Relaxed structures: Fm-3m LaSe(100) on P-4m2 HgCdTe2(001) [zincblende (100)]

5 cells of LaSe(100) on 4 of HgCdTe2(001), with [031] along [010]; the film is strained by −4.2% and −4.2% in the plane and +0.8% along its normal. The learned potential PET-MAD placed the film on the substrate, for up to three pairs of terminations. DFT then relaxed up to 6 Å on each side of the interface, with the rest of the substrate held and the rest of the film rigid, and the same atoms of each slab alone.

The interface (16 Cd, 16 Hg, 20 La, 20 Se and 32 Te atoms), relaxed in r2SCAN+rVV10:
104
Lattice="0 9.2178 0 -9.2178 0 0 0 0 50.4" pbc="T T F"
Hg 0.001 0.001 7.276
Hg -4.608 4.61 7.276
Te -4.607 1.976 7.383
Te -0.002 2.632 7.394
Te -9.216 6.585 7.383
Te -4.611 7.241 7.394
Cd -6.909 2.296 9.084
Cd -2.306 2.296 9.087
Cd -6.915 6.905 9.087
Cd -2.3 6.905 9.084
Te -6.902 4.601 10.719
Te -2.317 4.601 10.718
Te -6.925 9.21 10.718
Te -2.294 9.21 10.719
Hg -4.609 0 12.366
Hg 0 0 12.366
Hg -4.609 4.609 12.366
Hg 0 4.609 12.366
Te -4.609 2.304 14.012
Te 0 2.304 14.012
Te -4.609 6.913 14.012
Te 0 6.913 14.012
Cd -6.913 2.304 15.644
Cd -2.304 2.304 15.644
Cd -6.913 6.913 15.644
Cd -2.304 6.913 15.644
Te -6.913 0 17.275
Te -2.304 0 17.275
Te -6.913 4.609 17.275
Te -2.304 4.609 17.275
Hg -4.609 0 18.921
Hg 0 0 18.921
Hg -4.609 4.609 18.921
Hg 0 4.609 18.921
Te -4.609 2.304 20.567
Te 0 2.304 20.567
Te -4.609 6.913 20.567
Te 0 6.913 20.567
Cd -6.913 2.304 22.199
Cd -2.304 2.304 22.199
Cd -6.913 6.913 22.199
Cd -2.304 6.913 22.199
Te -6.913 0 23.831
Te -2.304 0 23.831
Te -6.913 4.609 23.831
Te -2.304 4.609 23.831
Hg -4.609 0 25.476
Hg 0 0 25.476
Hg -4.609 4.609 25.476
Hg 0 4.609 25.476
Te -4.496 2.301 27.127
Te -0.029 2.313 27.078
Te -4.607 6.923 27.119
Te -0.055 6.903 27.146
Cd -6.902 2.11 28.577
Cd -6.904 6.679 28.717
Cd -2.368 7.122 28.843
Cd -2.207 2.634 28.857
Te -1.862 0.287 30.427
Te -7.068 4.276 30.368
Te -6.807 9.029 30.383
Te -2.691 4.878 30.551
Hg -4.607 1.975 30.836
Hg -9.122 6.772 30.969
La -8.895 2.18 32.456
La -5.154 4.061 33.101
La -3.451 0.412 33.337
La -7.159 7.734 33.388
La -1.532 5.915 33.491
Se -4.358 6.845 33.75
Se -6.324 1.37 33.84
Se -2.31 3.076 33.807
Se -7.998 4.817 33.851
Se -0.626 8.831 33.872
Se -3.42 0.38 36.631
Se -5.231 4.068 36.627
Se -7.095 7.754 36.638
Se -1.558 5.915 36.668
La -6.186 1.315 36.834
Se -8.937 2.225 36.799
La -2.47 3.138 36.828
La -8.003 4.973 36.836
La -4.33 6.83 36.832
La -0.643 8.693 36.853
Se -6.168 1.308 39.834
Se -2.481 3.152 39.834
Se -8.012 4.995 39.834
Se -4.325 6.839 39.834
Se -0.638 8.682 39.834
La -3.402 0.385 39.89
La -8.932 2.229 39.89
La -5.245 4.072 39.89
La -1.558 5.916 39.89
La -7.089 7.759 39.89
La -6.168 1.311 42.76
La -2.481 3.155 42.76
La -8.011 4.998 42.76
La -4.324 6.842 42.76
La -0.637 8.685 42.76
Se -3.402 0.39 43.12
Se -8.933 2.233 43.12
Se -5.246 4.077 43.12
Se -1.558 5.92 43.12
Se -7.089 7.764 43.12

The strained slab of Fm-3m LaSe(100) alone (20 La and 20 Se atoms), relaxed in r2SCAN+rVV10:
40
Lattice="0 9.2178 0 -9.2178 0 0 0 0 23.04" pbc="T T F"
Se -6.172 1.305 6.651
Se -2.485 3.148 6.651
Se -8.016 4.992 6.651
Se -4.329 6.835 6.651
Se -0.641 8.679 6.651
La -3.407 0.383 7.057
La -8.938 2.227 7.057
La -5.25 4.07 7.057
La -1.563 5.914 7.057
La -7.094 7.757 7.057
La -6.172 1.303 9.833
La -2.485 3.147 9.832
La -8.016 4.99 9.833
La -4.329 6.834 9.832
La -0.641 8.678 9.833
Se -3.407 0.382 10.031
Se -8.938 2.225 10.031
Se -5.25 4.069 10.031
Se -1.563 5.912 10.031
Se -7.094 7.756 10.031
Se -6.173 1.302 13.011
Se -2.486 3.146 13.011
Se -8.017 4.989 13.011
Se -4.33 6.833 13.011
Se -0.642 8.677 13.011
La -3.406 0.379 13.068
La -8.937 2.223 13.068
La -5.25 4.066 13.068
La -1.563 5.91 13.068
La -7.093 7.754 13.068
La -6.172 1.305 15.937
La -2.485 3.149 15.937
La -8.016 4.992 15.937
La -4.329 6.836 15.937
La -0.642 8.679 15.937
Se -3.407 0.384 16.297
Se -8.937 2.228 16.297
Se -5.25 4.071 16.297
Se -1.563 5.915 16.297
Se -7.094 7.758 16.297
